Relaxed structures from a DFT study of WF6 adsorbed on bare CoSi2(111), ending in a Si-Co-Si trilayer

They can include metastable forms and reference structures, such as a clean host or a free molecule. Learned potentials proposed many of the starting structures, and made any amorphous part.

A slab (Co27F6Si54W), relaxed in r2SCAN+rVV10 with the first 27 atoms held:
88
Lattice="11.2586 0 0 -5.6293 9.7502 0 0 0 29" pbc="T T F"
Si 0 0 5
Si 3.753 0 5
Si 7.506 0 5
Si -1.876 3.25 5
Si 1.876 3.25 5
Si 5.629 3.25 5
Si -3.753 6.5 5
Si 0 6.5 5
Si 3.753 6.5 5
Co 0 2.167 5.766
Co 3.753 2.167 5.766
Co 7.506 2.167 5.766
Co -1.876 5.417 5.766
Co 1.876 5.417 5.766
Co 5.629 5.417 5.766
Co -3.753 8.667 5.766
Co 0 8.667 5.766
Co 3.753 8.667 5.766
Si 1.876 1.083 6.532
Si 5.629 1.083 6.532
Si 9.382 1.083 6.532
Si 0 4.333 6.532
Si 3.753 4.333 6.532
Si 7.506 4.333 6.532
Si -1.876 7.583 6.532
Si 1.876 7.583 6.532
Si 5.629 7.583 6.532
Si -0.004 2.177 8.036
Si 3.766 2.159 8.037
Si 7.53 2.197 8.042
Si -1.859 5.404 8.027
Si 1.866 5.415 8.038
Si 5.644 5.419 8.043
Si -0.012 8.632 8.042
Si -3.746 8.655 8.044
Si 3.764 8.663 8.048
Co 1.886 1.086 8.826
Co 5.658 1.067 8.813
Co 9.383 1.093 8.833
Co 0.006 4.329 8.843
Co 3.758 4.327 8.83
Co 1.873 7.58 8.833
Co 7.522 4.37 8.888
Co -1.897 7.547 8.874
Co 5.655 7.569 8.901
Si 0.009 0.014 9.537
Si 5.637 3.242 9.501
Si 3.745 6.486 9.539
Si -1.866 9.741 9.511
Si -1.863 3.255 9.644
Si 1.88 3.256 9.613
Si 0.006 6.488 9.634
Si 1.898 9.74 9.614
Si -3.748 6.5 9.748
Si 5.691 1.049 11.099
Si 1.899 1.109 11.117
Si 9.391 1.102 11.118
Si 0.033 4.317 11.124
Si 3.776 4.325 11.132
Si 1.877 7.572 11.12
Si 7.552 4.395 11.205
Si -1.877 7.533 11.181
Si 5.693 7.56 11.232
Co 5.684 3.224 11.736
Co 0.021 0.007 11.794
Co 3.782 6.498 11.799
Co -1.834 9.734 11.758
Co 1.914 3.247 11.922
Co -1.855 3.262 11.943
Co 0.008 6.484 11.929
Co 1.902 9.737 11.925
Co -3.736 6.534 12.309
Si 3.804 2.137 12.439
Si 7.539 2.149 12.532
Si 0.013 2.167 12.548
Si 1.889 5.427 12.537
Si 0.021 8.659 12.526
Si 3.776 8.669 12.486
Si -3.714 8.784 12.547
Si 5.59 5.347 12.64
Si -1.813 5.38 12.636
F 5.199 4.872 14.138
F -3.656 8.99 14.227
W -3.696 6.825 14.701
F -1.877 7.18 14.841
F 5.767 7.277 14.82
F 7.594 5.123 15.328
F -3.687 7.721 16.371

A slab (Co27F6Si54W), relaxed in r2SCAN+rVV10 with the first 27 atoms held:
88
Lattice="11.2586 0 0 -5.6293 9.7502 0 0 0 29" pbc="T T F"
Si 0 0 5
Si 3.753 0 5
Si 7.506 0 5
Si -1.876 3.25 5
Si 1.876 3.25 5
Si 5.629 3.25 5
Si -3.753 6.5 5
Si 0 6.5 5
Si 3.753 6.5 5
Co 0 2.167 5.766
Co 3.753 2.167 5.766
Co 7.506 2.167 5.766
Co -1.876 5.417 5.766
Co 1.876 5.417 5.766
Co 5.629 5.417 5.766
Co -3.753 8.667 5.766
Co 0 8.667 5.766
Co 3.753 8.667 5.766
Si 1.876 1.083 6.532
Si 5.629 1.083 6.532
Si 9.382 1.083 6.532
Si 0 4.333 6.532
Si 3.753 4.333 6.532
Si 7.506 4.333 6.532
Si -1.876 7.583 6.532
Si 1.876 7.583 6.532
Si 5.629 7.583 6.532
Si 0.005 2.164 8.045
Si 3.762 2.165 8.042
Si 7.51 2.165 8.041
Si -1.872 5.415 8.041
Si 1.884 5.415 8.041
Si 5.636 5.413 8.04
Si -3.747 8.661 8.042
Si 0.006 8.664 8.041
Si 3.758 8.661 8.042
Co 1.885 1.079 8.842
Co 5.636 1.081 8.845
Co 9.385 1.079 8.842
Co 0.006 4.333 8.842
Co 3.761 4.332 8.844
Co 7.51 4.332 8.843
Co -1.87 7.58 8.845
Co 1.882 7.58 8.846
Co 5.635 7.577 8.844
Si -1.872 3.248 9.627
Si 1.883 3.248 9.623
Si 5.635 3.247 9.639
Si -3.747 6.497 9.639
Si 0.006 6.499 9.638
Si 3.758 6.497 9.639
Si -5.624 9.746 9.623
Si -1.869 9.746 9.635
Si 1.881 9.746 9.638
Si 1.894 1.074 11.138
Si 5.642 1.077 11.14
Si 9.388 1.074 11.137
Si 0.012 4.334 11.137
Si 3.768 4.329 11.139
Si 7.515 4.329 11.138
Si -1.864 7.577 11.141
Si 1.888 7.577 11.141
Si 5.641 7.573 11.139
Co -1.869 3.247 11.918
Co 1.889 3.245 11.914
Co 5.64 3.245 11.936
Co -3.742 6.495 11.936
Co 0.01 6.495 11.936
Co 3.763 6.495 11.936
Co -5.619 9.743 11.914
Co -1.865 9.744 11.931
Co 1.887 9.745 11.936
Si 0.005 2.165 12.541
Si 3.759 2.163 12.587
Si 7.515 2.163 12.592
Si -1.868 5.412 12.592
Si 1.883 5.411 12.589
Si 5.637 5.413 12.596
Si -3.746 8.665 12.588
Si 0.007 8.663 12.593
Si 3.761 8.665 12.59
F 1.605 1.251 15.369
F 10.276 1.244 15.562
F 0.307 3.488 15.582
W 0.392 1.938 16.581
F 0.471 0.376 17.55
F 1.775 2.643 17.569
F -0.828 2.628 17.772

A slab (Co27F6Si54W), relaxed in r2SCAN+rVV10 with the first 27 atoms held:
88
Lattice="11.2586 0 0 -5.6293 9.7502 0 0 0 29" pbc="T T F"
Si 0 0 5
Si 3.753 0 5
Si 7.506 0 5
Si -1.876 3.25 5
Si 1.876 3.25 5
Si 5.629 3.25 5
Si -3.753 6.5 5
Si 0 6.5 5
Si 3.753 6.5 5
Co 0 2.167 5.766
Co 3.753 2.167 5.766
Co 7.506 2.167 5.766
Co -1.876 5.417 5.766
Co 1.876 5.417 5.766
Co 5.629 5.417 5.766
Co -3.753 8.667 5.766
Co 0 8.667 5.766
Co 3.753 8.667 5.766
Si 1.876 1.083 6.532
Si 5.629 1.083 6.532
Si 9.382 1.083 6.532
Si 0 4.333 6.532
Si 3.753 4.333 6.532
Si 7.506 4.333 6.532
Si -1.876 7.583 6.532
Si 1.876 7.583 6.532
Si 5.629 7.583 6.532
Si -0.004 2.162 8.039
Si 3.761 2.162 8.038
Si 7.505 2.192 8.042
Si -1.876 5.416 8.04
Si 1.878 5.422 8.039
Si 5.63 5.413 8.041
Si -3.749 8.668 8.04
Si -0.023 8.654 8.042
Si 3.777 8.653 8.041
Co 1.881 1.088 8.834
Co 5.642 1.076 8.819
Co 9.372 1.075 8.819
Co 0.007 4.329 8.836
Co 3.75 4.327 8.834
Co 1.878 7.596 8.819
Co 7.508 4.373 8.894
Co -1.91 7.561 8.894
Co 5.672 7.559 8.888
Si 0.003 0.005 9.535
Si 3.756 0.005 9.549
Si -1.867 3.244 9.535
Si 5.626 3.244 9.548
Si 0.01 6.495 9.535
Si 3.75 6.495 9.534
Si 7.506 0 9.617
Si 1.877 3.249 9.618
Si -3.747 6.496 9.773
Si 1.882 1.112 11.126
Si 5.649 1.072 11.103
Si 9.366 1.065 11.101
Si 0.008 4.328 11.135
Si 3.73 4.314 11.126
Si 1.884 7.607 11.101
Si 7.51 4.383 11.218
Si -1.918 7.555 11.217
Si 5.671 7.559 11.204
Co 5.638 3.249 11.806
Co 9.368 3.239 11.785
Co 0.002 6.518 11.784
Co 3.76 6.504 11.789
Co -1.872 9.743 11.806
Co 5.63 9.742 11.79
Co 1.871 3.253 11.935
Co 1.879 9.748 11.938
Co -3.754 6.501 12.36
Si -0.024 2.145 12.481
Si 3.775 2.154 12.502
Si 7.5 2.163 12.505
Si 1.883 5.448 12.481
Si 0 8.673 12.506
Si 3.757 8.665 12.496
Si -1.776 5.359 12.638
Si 5.532 5.355 12.573
Si -3.748 8.782 12.574
F -1.338 5.105 14.173
F 5.407 5.305 14.246
F -3.767 8.915 14.247
W 7.271 6.634 14.613
F 5.738 7.52 15.124
F 7.559 4.976 15.33
F -2.408 7.213 15.332

A slab (Co27F6Si54W), relaxed in r2SCAN+rVV10 with the first 27 atoms held:
88
Lattice="11.2586 0 0 -5.6293 9.7502 0 0 0 29" pbc="T T F"
Si 0 0 5
Si 3.753 0 5
Si 7.506 0 5
Si -1.876 3.25 5
Si 1.876 3.25 5
Si 5.629 3.25 5
Si -3.753 6.5 5
Si 0 6.5 5
Si 3.753 6.5 5
Co 0 2.167 5.766
Co 3.753 2.167 5.766
Co 7.506 2.167 5.766
Co -1.876 5.417 5.766
Co 1.876 5.417 5.766
Co 5.629 5.417 5.766
Co -3.753 8.667 5.766
Co 0 8.667 5.766
Co 3.753 8.667 5.766
Si 1.876 1.083 6.532
Si 5.629 1.083 6.532
Si 9.382 1.083 6.532
Si 0 4.333 6.532
Si 3.753 4.333 6.532
Si 7.506 4.333 6.532
Si -1.876 7.583 6.532
Si 1.876 7.583 6.532
Si 5.629 7.583 6.532
Si -0.023 2.154 8.042
Si 3.777 2.152 8.041
Si 7.51 2.168 8.04
Si -1.868 5.412 8.038
Si 1.876 5.442 8.042
Si 5.625 5.412 8.039
Si -3.751 8.673 8.039
Si 0.001 8.663 8.041
Si 3.754 8.666 8.04
Co 1.879 1.096 8.819
Co 0.013 4.326 8.819
Co 3.743 4.325 8.819
Co 7.51 4.338 8.834
Co -1.878 7.577 8.834
Co 5.637 7.579 8.835
Co 5.672 1.059 8.889
Co 9.349 1.061 8.894
Co 1.879 7.623 8.894
Si -1.873 3.255 9.549
Si 5.632 3.255 9.535
Si -0.003 6.495 9.548
Si 3.762 6.494 9.535
Si -5.619 9.745 9.535
Si -1.88 9.745 9.534
Si 1.877 3.25 9.617
Si -3.752 6.5 9.617
Si 1.883 9.747 9.773
Si 1.884 1.107 11.101
Si 0.02 4.322 11.103
Si 3.737 4.315 11.102
Si 7.512 4.363 11.126
Si -1.898 7.564 11.126
Si 5.638 7.579 11.135
Si 5.672 1.059 11.205
Si 9.342 1.055 11.217
Si 1.881 7.634 11.218
Co 0.002 0.018 11.785
Co 3.761 0.004 11.789
Co -1.871 3.244 11.807
Co 5.63 3.242 11.789
Co 0.009 6.499 11.805
Co 3.739 6.49 11.784
Co 1.879 3.248 11.938
Co 7.501 6.503 11.934
Co 7.505 0.001 12.36
Si 0.001 2.173 12.507
Si 3.757 2.165 12.495
Si -1.854 5.404 12.502
Si 1.872 5.413 12.505
Si 5.606 5.396 12.481
Si -3.746 8.698 12.482
Si 7.512 2.282 12.573
Si -0.097 8.604 12.573
Si 3.854 8.609 12.639
F 7.488 2.414 14.247
F 4.291 8.354 14.174
F -0.223 8.555 14.246
W 7.272 0.137 14.614
F 5.738 1.019 15.126
F 8.852 0.716 15.331
F 1.93 8.231 15.335

A slab (Co27F6Si54W), relaxed in r2SCAN+rVV10 with the first 27 atoms held:
88
Lattice="11.2586 0 0 -5.6293 9.7502 0 0 0 29" pbc="T T F"
Si 0 0 5
Si 3.753 0 5
Si 7.506 0 5
Si -1.876 3.25 5
Si 1.876 3.25 5
Si 5.629 3.25 5
Si -3.753 6.5 5
Si 0 6.5 5
Si 3.753 6.5 5
Co 0 2.167 5.766
Co 3.753 2.167 5.766
Co 7.506 2.167 5.766
Co -1.876 5.417 5.766
Co 1.876 5.417 5.766
Co 5.629 5.417 5.766
Co -3.753 8.667 5.766
Co 0 8.667 5.766
Co 3.753 8.667 5.766
Si 1.876 1.083 6.532
Si 5.629 1.083 6.532
Si 9.382 1.083 6.532
Si 0 4.333 6.532
Si 3.753 4.333 6.532
Si 7.506 4.333 6.532
Si -1.876 7.583 6.532
Si 1.876 7.583 6.532
Si 5.629 7.583 6.532
Si 0 2.192 8.042
Si 3.749 2.162 8.039
Si 7.515 2.161 8.038
Si -1.875 5.412 8.041
Si 1.878 5.416 8.04
Si 5.632 5.422 8.039
Si -3.729 8.652 8.041
Si 0.004 8.668 8.041
Si 3.73 8.654 8.042
Co 1.867 1.075 8.819
Co 5.634 1.088 8.834
Co 9.396 1.075 8.819
Co 3.761 4.329 8.836
Co 7.504 4.327 8.834
Co 5.631 7.595 8.819
Co 0.003 4.373 8.894
Co -1.833 7.558 8.889
Co 1.843 7.56 8.894
Si 3.756 0.005 9.534
Si 7.51 0.005 9.549
Si 1.886 3.244 9.535
Si 9.38 3.244 9.549
Si 3.763 6.495 9.535
Si 7.503 6.494 9.534
Si 5.631 3.249 9.617
Si -5.628 9.749 9.617
Si 0.007 6.495 9.773
Si 1.861 1.064 11.102
Si 5.636 1.111 11.126
Si 9.403 1.071 11.103
Si 3.762 4.328 11.135
Si 7.485 4.313 11.126
Si 5.638 7.606 11.102
Si 0.006 4.382 11.217
Si -1.833 7.558 11.206
Si 1.837 7.554 11.217
Co -1.867 3.248 11.806
Co 1.863 3.238 11.785
Co -3.744 6.503 11.788
Co 3.756 6.517 11.785
Co -1.875 9.741 11.789
Co 1.882 9.742 11.806
Co 5.625 3.252 11.934
Co -5.626 9.748 11.938
Co 0.001 6.5 12.36
Si 3.731 2.144 12.48
Si -0.005 2.162 12.506
Si 7.529 2.153 12.503
Si 5.637 5.447 12.48
Si -3.748 8.664 12.495
Si 3.754 8.673 12.506
Si -1.973 5.353 12.573
Si 1.978 5.357 12.639
Si 0.007 8.781 12.573
F 2.418 5.103 14.173
F -2.098 5.305 14.246
F -0.014 8.914 14.246
W -0.233 6.634 14.613
F -1.767 7.52 15.122
F 0.054 4.976 15.331
F 1.346 7.214 15.332

A slab (Co27F6Si54W), relaxed in r2SCAN+rVV10 with the first 27 atoms held:
88
Lattice="11.2586 0 0 -5.6293 9.7502 0 0 0 29" pbc="T T F"
Si 0 0 5
Si 3.753 0 5
Si 7.506 0 5
Si -1.876 3.25 5
Si 1.876 3.25 5
Si 5.629 3.25 5
Si -3.753 6.5 5
Si 0 6.5 5
Si 3.753 6.5 5
Co 0 2.167 5.766
Co 3.753 2.167 5.766
Co 7.506 2.167 5.766
Co -1.876 5.417 5.766
Co 1.876 5.417 5.766
Co 5.629 5.417 5.766
Co -3.753 8.667 5.766
Co 0 8.667 5.766
Co 3.753 8.667 5.766
Si 1.876 1.083 6.532
Si 5.629 1.083 6.532
Si 9.382 1.083 6.532
Si 0 4.333 6.532
Si 3.753 4.333 6.532
Si 7.506 4.333 6.532
Si -1.876 7.583 6.532
Si 1.876 7.583 6.532
Si 5.629 7.583 6.532
Si -0.018 2.196 8.042
Si 3.744 2.159 8.037
Si 7.515 2.176 8.036
Si -1.89 5.403 8.027
Si 1.867 5.417 8.042
Si 5.644 5.414 8.039
Si -3.737 8.631 8.042
Si -0.001 8.653 8.043
Si 3.749 8.661 8.049
Co 1.855 1.066 8.812
Co 5.627 1.085 8.826
Co 9.39 1.092 8.832
Co 3.755 4.326 8.833
Co 7.507 4.327 8.843
Co 5.641 7.576 8.834
Co -0.01 4.369 8.884
Co -1.848 7.545 8.874
Co 1.859 7.568 8.897
Si 7.505 0.013 9.535
Si 1.873 3.241 9.505
Si 3.767 6.487 9.547
Si -1.879 9.741 9.507
Si -1.879 3.254 9.642
Si 5.635 3.254 9.614
Si 7.509 6.485 9.634
Si 5.617 9.737 9.613
Si 0.006 6.497 9.746
Si 1.833 1.045 11.099
Si 5.626 1.104 11.118
Si 9.393 1.098 11.117
Si 3.749 4.321 11.136
Si 7.49 4.314 11.124
Si 5.645 7.568 11.12
Si -0.026 4.389 11.2
Si -1.858 7.526 11.181
Si 1.833 7.554 11.227
Co 1.839 3.218 11.741
Co 7.502 0.002 11.792
Co 3.74 6.493 11.808
Co -1.902 9.727 11.753
Co 5.609 3.241 11.924
Co 9.376 3.257 11.94
Co 7.512 6.479 11.929
Co 5.619 9.733 11.924
Co 0.001 6.527 12.307
Si 3.717 2.131 12.438
Si -0.021 2.146 12.533
Si 7.506 2.16 12.546
Si 5.628 5.422 12.541
Si -3.762 8.655 12.524
Si 3.741 8.664 12.489
Si -0.021 8.777 12.543
Si 1.929 5.343 12.646
Si -1.924 5.375 12.632
F 2.317 4.861 14.143
F -0.082 8.984 14.222
W -0.043 6.818 14.699
F -1.862 7.175 14.836
F 1.753 7.269 14.821
F -0.077 5.117 15.327
F -0.055 7.719 16.366

A slab (Co27F6Si54W), relaxed in r2SCAN+rVV10 with the first 27 atoms held:
88
Lattice="11.2586 0 0 -5.6293 9.7502 0 0 0 29" pbc="T T F"
Si 0 0 5
Si 3.753 0 5
Si 7.506 0 5
Si -1.876 3.25 5
Si 1.876 3.25 5
Si 5.629 3.25 5
Si -3.753 6.5 5
Si 0 6.5 5
Si 3.753 6.5 5
Co 0 2.167 5.766
Co 3.753 2.167 5.766
Co 7.506 2.167 5.766
Co -1.876 5.417 5.766
Co 1.876 5.417 5.766
Co 5.629 5.417 5.766
Co -3.753 8.667 5.766
Co 0 8.667 5.766
Co 3.753 8.667 5.766
Si 1.876 1.083 6.532
Si 5.629 1.083 6.532
Si 9.382 1.083 6.532
Si 0 4.333 6.532
Si 3.753 4.333 6.532
Si 7.506 4.333 6.532
Si -1.876 7.583 6.532
Si 1.876 7.583 6.532
Si 5.629 7.583 6.532
Si -0.021 2.151 8.042
Si 3.78 2.156 8.041
Si 7.507 2.168 8.041
Si -1.868 5.411 8.038
Si 1.884 5.443 8.042
Si 5.626 5.412 8.038
Si -3.751 8.672 8.038
Si 0.004 8.667 8.041
Si 3.757 8.663 8.04
Co 1.882 1.096 8.818
Co 0.018 4.325 8.818
Co 3.749 4.326 8.819
Co 7.51 4.338 8.834
Co -1.877 7.578 8.833
Co 5.638 7.578 8.835
Co 5.67 1.061 8.897
Co 9.347 1.059 8.888
Co 1.881 7.623 8.896
Si -1.871 3.254 9.538
Si 5.635 3.257 9.547
Si -0.003 6.494 9.53
Si -5.619 9.746 9.54
Si -1.881 9.743 9.527
Si 1.885 3.25 9.617
Si -3.745 6.5 9.617
Si 3.764 6.494 9.551
Si 1.881 9.746 9.774
Si 1.883 1.108 11.101
Si 0.034 4.314 11.101
Si 3.75 4.325 11.103
Si 7.518 4.363 11.125
Si -1.868 7.578 11.132
Si 5.668 7.566 11.127
Si 5.689 1.056 11.222
Si 9.358 1.06 11.203
Si 1.891 7.635 11.219
Co 0.007 0.005 11.795
Co 3.766 0.018 11.775
Co -1.861 3.244 11.792
Co 5.64 3.243 11.804
Co 0.029 6.49 11.778
Co 3.759 6.501 11.809
Co 1.888 3.249 11.938
Co -3.731 6.505 11.933
Co 7.522 0.002 12.36
Si 0.008 2.165 12.499
Si 3.764 2.175 12.5
Si -1.84 5.396 12.48
Si 1.895 5.413 12.504
Si 5.62 5.405 12.502
Si -3.748 8.699 12.479
Si 7.518 2.284 12.574
Si -0.087 8.608 12.632
Si 3.865 8.607 12.579
F 7.532 2.416 14.248
F -0.53 8.357 14.166
F 3.984 8.556 14.252
W 7.748 0.138 14.614
F 9.281 1.02 15.13
F 6.165 0.718 15.325
F 1.83 8.231 15.334

A slab (Co27F6Si54W), relaxed in rev-vdW-DF2 with the first 27 atoms held:
88
Lattice="11.3464 0 0 -5.6732 9.8263 0 0 0 29.2262" pbc="T T F"
Si 0 0 5.039
Si 3.782 0 5.039
Si 7.564 0 5.039
Si -1.891 3.275 5.039
Si 1.891 3.275 5.039
Si 5.673 3.275 5.039
Si -3.782 6.551 5.039
Si 0 6.551 5.039
Si 3.782 6.551 5.039
Co 0 2.184 5.811
Co 3.782 2.184 5.811
Co 7.565 2.184 5.811
Co -1.891 5.459 5.811
Co 1.891 5.459 5.811
Co 5.673 5.459 5.811
Co -3.782 8.735 5.811
Co 0 8.735 5.811
Co 3.782 8.735 5.811
Si 1.891 1.091 6.583
Si 5.673 1.091 6.583
Si 9.455 1.091 6.583
Si 0 4.367 6.583
Si 3.782 4.367 6.583
Si 7.564 4.367 6.583
Si -1.891 7.642 6.583
Si 1.891 7.642 6.583
Si 5.673 7.642 6.583
Si 0.004 2.181 8.106
Si 3.789 2.182 8.103
Si 7.566 2.182 8.102
Si -1.889 5.458 8.102
Si 1.897 5.458 8.103
Si 5.678 5.456 8.101
Si -3.778 8.728 8.103
Si 0.004 8.732 8.103
Si 3.786 8.729 8.103
Co 1.898 1.087 8.914
Co 5.678 1.089 8.918
Co 9.456 1.088 8.914
Co 0.004 4.368 8.914
Co 3.789 4.366 8.916
Co 7.566 4.366 8.916
Co -1.887 7.639 8.918
Co 1.895 7.64 8.918
Co 5.677 7.636 8.916
Si -1.888 3.273 9.716
Si 1.896 3.274 9.713
Si 5.678 3.272 9.73
Si -3.778 6.548 9.73
Si 3.786 6.548 9.73
Si 0.004 6.55 9.728
Si -5.669 9.822 9.713
Si -1.885 9.822 9.726
Si 1.894 9.822 9.728
Si 1.906 1.083 11.23
Si 5.683 1.087 11.234
Si 9.458 1.083 11.229
Si 0.008 4.368 11.229
Si 3.795 4.364 11.232
Si 7.569 4.364 11.232
Si -1.882 7.636 11.234
Si 1.9 7.637 11.235
Si 5.682 7.633 11.232
Co -1.887 3.273 12.023
Co 1.901 3.272 12.019
Co 5.681 3.27 12.044
Co -3.774 6.546 12.044
Co 0.008 6.546 12.042
Co 3.789 6.546 12.044
Co -5.665 9.819 12.019
Co -1.882 9.821 12.038
Co 1.898 9.821 12.042
Si 0.002 2.182 12.679
Si 3.784 2.18 12.729
Si 7.571 2.18 12.732
Si -1.885 5.454 12.732
Si 1.894 5.454 12.73
Si 5.678 5.456 12.736
Si -3.778 8.734 12.729
Si 0.004 8.731 12.733
Si 3.788 8.734 12.731
F 1.607 1.272 15.521
F 10.348 1.279 15.725
F 0.312 3.534 15.72
W 0.393 1.98 16.748
F 0.469 0.411 17.735
F 1.796 2.694 17.73
F -0.832 2.695 17.944

A slab (Co27F6Si54W), relaxed in vdW-DF2 with the first 27 atoms held:
88
Lattice="11.6053 0 0 -5.8027 10.0505 0 0 0 29.8932" pbc="T T F"
Si 0 0 5.154
Si 3.869 0 5.154
Si 7.737 0 5.154
Si -1.934 3.35 5.154
Si 1.934 3.35 5.154
Si 5.802 3.35 5.154
Si -3.869 6.7 5.154
Si 0 6.7 5.154
Si 3.869 6.7 5.154
Co 0 2.234 5.944
Co 3.869 2.234 5.944
Co 7.737 2.234 5.944
Co -1.934 5.584 5.944
Co 1.934 5.584 5.944
Co 5.802 5.584 5.944
Co -3.869 8.934 5.944
Co 0 8.934 5.944
Co 3.869 8.934 5.944
Si 1.934 1.116 6.733
Si 5.802 1.116 6.733
Si 9.671 1.116 6.733
Si 0 4.466 6.733
Si 3.869 4.466 6.733
Si 7.737 4.466 6.733
Si -1.934 7.817 6.733
Si 1.934 7.817 6.733
Si 5.802 7.817 6.733
Si 0.005 2.231 8.287
Si 3.878 2.233 8.283
Si 7.739 2.233 8.281
Si -1.933 5.581 8.281
Si 1.943 5.582 8.282
Si 5.809 5.58 8.277
Si -3.863 8.925 8.283
Si 0.006 8.931 8.282
Si 3.874 8.927 8.282
Co 1.943 1.111 9.121
Co 5.809 1.114 9.127
Co 9.672 1.112 9.121
Co 0.004 4.468 9.121
Co 3.878 4.467 9.125
Co 7.738 4.466 9.124
Co -1.929 7.812 9.127
Co 1.94 7.814 9.128
Co 5.808 7.809 9.125
Si 1.941 3.349 9.948
Si -5.798 10.046 9.948
Si -1.931 3.349 9.954
Si 5.808 3.347 9.974
Si -3.863 6.697 9.974
Si 0.005 6.699 9.973
Si 3.873 6.698 9.975
Si -1.927 10.046 9.967
Si 1.938 10.046 9.973
Si 1.953 1.106 11.5
Si 5.816 1.111 11.503
Si 9.676 1.107 11.498
Si 0.011 4.467 11.498
Si 3.885 4.464 11.501
Si 7.742 4.464 11.499
Si -1.922 7.808 11.503
Si 1.946 7.81 11.505
Si 5.814 7.804 11.501
Co -1.931 3.349 12.305
Co 1.948 3.346 12.296
Co 5.813 3.344 12.333
Co -3.858 6.695 12.333
Co 0.01 6.695 12.331
Co 3.878 6.695 12.334
Co -5.792 10.041 12.296
Co -1.92 10.043 12.323
Co 1.944 10.044 12.331
Si -0.001 2.234 12.995
Si 3.869 2.227 13.058
Si 7.746 2.228 13.062
Si -1.925 5.579 13.062
Si 1.936 5.577 13.06
Si 5.808 5.581 13.067
Si -3.863 8.936 13.058
Si 0.006 8.93 13.063
Si 3.876 8.935 13.06
F 1.802 1.2 15.793
F 10.764 1.172 16.063
F 0.464 3.481 16.059
W 0.59 1.888 17.091
F 0.712 0.276 18.063
F 2.036 2.619 18.058
F -0.639 2.585 18.341

A slab (Co27F6Si54W), relaxed in rev-vdW-DF2 with the first 27 atoms held:
88
Lattice="11.3464 0 0 -5.6732 9.8263 0 0 0 29.2262" pbc="T T F"
Si 0 0 5.039
Si 3.782 0 5.039
Si 7.564 0 5.039
Si -1.891 3.275 5.039
Si 1.891 3.275 5.039
Si 5.673 3.275 5.039
Si -3.782 6.551 5.039
Si 0 6.551 5.039
Si 3.782 6.551 5.039
Co 0 2.184 5.811
Co 3.782 2.184 5.811
Co 7.565 2.184 5.811
Co -1.891 5.459 5.811
Co 1.891 5.459 5.811
Co 5.673 5.459 5.811
Co -3.782 8.735 5.811
Co 0 8.735 5.811
Co 3.782 8.735 5.811
Si 1.891 1.091 6.583
Si 5.673 1.091 6.583
Si 9.455 1.091 6.583
Si 0 4.367 6.583
Si 3.782 4.367 6.583
Si 7.564 4.367 6.583
Si -1.891 7.642 6.583
Si 1.891 7.642 6.583
Si 5.673 7.642 6.583
Si 0.001 2.178 8.099
Si 3.788 2.176 8.099
Si 7.569 2.208 8.107
Si -1.89 5.463 8.104
Si 1.893 5.478 8.1
Si 5.678 5.464 8.104
Si -3.778 8.743 8.095
Si -0.028 8.716 8.105
Si 3.816 8.718 8.105
Co 1.896 1.099 8.9
Co 5.69 1.078 8.887
Co 9.45 1.08 8.888
Co 0.012 4.37 8.901
Co 3.777 4.369 8.899
Co 1.896 7.665 8.886
Co 7.568 4.407 9.012
Co -1.933 7.618 8.96
Co 5.725 7.619 8.963
Si 0.008 0.004 9.641
Si 3.786 0.003 9.644
Si -1.864 3.263 9.592
Si 5.654 3.262 9.584
Si 0.012 6.558 9.636
Si 3.78 6.555 9.627
Si 7.571 0.002 9.707
Si 1.896 3.284 9.697
Si -3.775 6.561 9.871
Si 5.698 1.08 11.194
Si 9.455 1.082 11.195
Si 1.903 1.15 11.195
Si 0.028 4.384 11.219
Si 3.777 4.383 11.216
Si 1.901 7.675 11.192
Si -1.924 7.643 11.3
Si 5.731 7.641 11.306
Si 7.579 4.497 11.383
Co -1.902 3.293 11.848
Co 5.708 3.294 11.837
Co 0.014 0.015 11.919
Co 3.791 0.018 11.923
Co 0 6.584 11.909
Co 3.802 6.583 11.897
Co 7.574 0.005 12.048
Co 1.903 3.309 12.029
Si -0.009 2.192 12.609
Si 3.812 2.193 12.609
Si 7.572 2.184 12.6
Si 1.899 5.517 12.638
Co -3.771 6.602 12.569
Si -0.002 8.75 12.665
Si 3.798 8.749 12.658
Si -3.77 8.912 12.713
Si -1.761 5.421 12.783
Si 5.564 5.417 12.773
F -1.414 5.004 14.329
F 5.208 5.012 14.319
F -3.774 9.06 14.487
W -3.776 6.941 14.805
F -2.055 7.437 15.267
F 5.848 7.441 15.26
F 7.567 5.292 15.615
